Relaxed structures: I4/mmm WSi2(110) on P63/mmc Ti(0001)

3 cells of WSi2(110) on 7 of Ti(0001), with [3-3-1] along [5-4-10]; the film is strained by −0.5% and −1.2% in the plane and +0.3% along its normal. The learned potential PET-MAD placed the film on the substrate, for up to three pairs of terminations. DFT then relaxed up to 6 Å on each side of the interface, with the rest of the substrate held and the rest of the film rigid, and the same atoms of each slab alone.

The interface (36 Si, 35 Ti and 18 W atoms), relaxed in r2SCAN+rVV10:
89
Lattice="-1.465 7.6124 0 -5.86 -5.0749 0 0 0 35.84" pbc="T T F"
Ti -5.869 -1.69 6.524
Ti -2.939 -1.69 6.524
Ti -4.404 0.847 6.524
Ti -1.474 0.847 6.524
Ti -5.869 3.385 6.524
Ti -2.939 3.385 6.524
Ti -1.474 5.922 6.524
Ti -5.86 -3.384 8.695
Ti -4.395 -0.847 8.695
Ti -1.465 -0.847 8.695
Ti -5.86 1.691 8.695
Ti -2.93 1.691 8.695
Ti -4.395 4.228 8.695
Ti -1.465 4.228 8.695
Ti -5.86 -1.692 11.055
Ti -2.93 -1.692 11.055
Ti -4.395 0.846 11.055
Ti -1.465 0.846 11.055
Ti -5.86 3.383 11.055
Ti -2.93 3.383 11.055
Ti -1.465 5.921 11.055
Ti -5.858 1.704 13.298
Ti -5.872 -3.405 13.36
Ti -1.481 -0.872 13.404
Ti -4.344 -0.833 13.382
Ti -2.942 1.739 13.358
Ti -1.428 4.25 13.355
Ti -4.423 4.285 13.394
Ti -5.839 -1.784 15.62
Ti -4.455 0.927 15.598
Ti -1.555 0.915 15.635
Ti -5.876 3.274 15.637
Ti -2.852 3.471 15.62
Ti -1.355 5.97 15.643
Ti -2.914 -1.631 15.779
Si -5.833 1.669 17.825
Si -1.445 2.523 17.814
Si -4.893 -3.31 17.921
Si -3.34 0.79 17.892
Si -1.999 4.997 17.926
W -5.337 -0.821 18.028
W -0.935 -0.062 18.025
W -3.941 3.365 18.022
Si -2.928 -1.711 18.219
W -6.088 -2.979 20.234
Si -6.581 -0.442 20.214
Si -2.174 0.408 20.225
W -4.621 1.25 20.247
Si -7.054 2.088 20.211
Si -2.666 2.929 20.204
Si -5.117 3.78 20.232
Si -4.152 -1.276 20.297
W -3.146 5.465 20.291
Si -4.872 -3.407 22.514
Si -2.909 -1.713 22.533
W -5.359 -0.868 22.524
W -0.957 -0.022 22.517
Si -3.403 0.829 22.512
Si -5.838 1.672 22.505
Si -1.446 2.513 22.509
W -3.888 3.362 22.517
Si -1.932 5.053 22.533
W -6.086 -2.981 24.789
Si -4.14 -1.288 24.79
Si -6.567 -0.446 24.789
Si -2.172 0.4 24.789
W -4.622 1.248 24.789
Si -7.07 2.095 24.79
Si -2.675 2.941 24.79
Si -5.102 3.783 24.789
W -3.156 5.477 24.789
W -5.355 -0.866 27
W -0.96 -0.02 27
W -3.89 3.363 27
Si -4.866 -3.405 27.074
Si -2.913 -1.711 27.075
Si -3.401 0.825 27.074
Si -5.843 1.672 27.075
Si -1.448 2.518 27.075
Si -1.936 5.054 27.074
W -6.085 -2.982 29.207
W -4.62 1.247 29.207
W -3.155 5.476 29.207
Si -4.158 -1.28 29.374
Si -6.552 -0.45 29.375
Si -2.157 0.396 29.375
Si -7.088 2.103 29.374
Si -2.693 2.949 29.374
Si -5.087 3.779 29.375

The strained slab of I4/mmm WSi2(110) alone (36 Si and 18 W atoms), relaxed in r2SCAN+rVV10:
54
Lattice="-1.465 7.6124 0 -5.86 -5.0749 0 0 0 25.6" pbc="T T F"
Si -4.877 -3.376 7.07
Si -2.884 -1.698 7.07
Si -3.412 0.853 7.07
Si -5.814 1.685 7.07
Si -1.419 2.531 7.07
Si -1.947 5.082 7.07
W -5.345 -0.845 7.216
W -0.95 0.001 7.216
W -3.88 3.384 7.216
W -6.077 -2.96 9.405
Si -4.131 -1.266 9.357
Si -6.559 -0.425 9.358
Si -2.164 0.421 9.358
W -4.612 1.269 9.405
Si -7.061 2.117 9.357
Si -2.666 2.963 9.357
Si -5.094 3.804 9.358
W -3.147 5.498 9.405
Si -4.856 -3.383 11.651
Si -2.903 -1.692 11.652
W -5.344 -0.846 11.657
W -0.949 0 11.657
Si -3.391 0.846 11.651
Si -5.833 1.692 11.652
Si -1.438 2.537 11.652
W -3.879 3.383 11.657
Si -1.926 5.075 11.651
W -6.076 -2.961 13.925
Si -4.13 -1.267 13.926
Si -6.557 -0.426 13.924
Si -2.162 0.42 13.924
W -4.611 1.268 13.925
Si -7.06 2.116 13.926
Si -2.665 2.962 13.926
Si -5.093 3.803 13.924
W -3.146 5.497 13.925
W -5.345 -0.845 16.135
W -0.95 0 16.135
W -3.88 3.384 16.135
Si -4.856 -3.384 16.21
Si -2.903 -1.691 16.211
Si -3.391 0.845 16.21
Si -5.833 1.692 16.211
Si -1.438 2.538 16.211
Si -1.926 5.074 16.21
W -6.075 -2.962 18.343
W -4.61 1.267 18.343
W -3.145 5.496 18.343
Si -4.148 -1.26 18.51
Si -6.542 -0.43 18.511
Si -2.147 0.416 18.511
Si -7.078 2.123 18.51
Si -2.683 2.969 18.51
Si -5.077 3.799 18.511
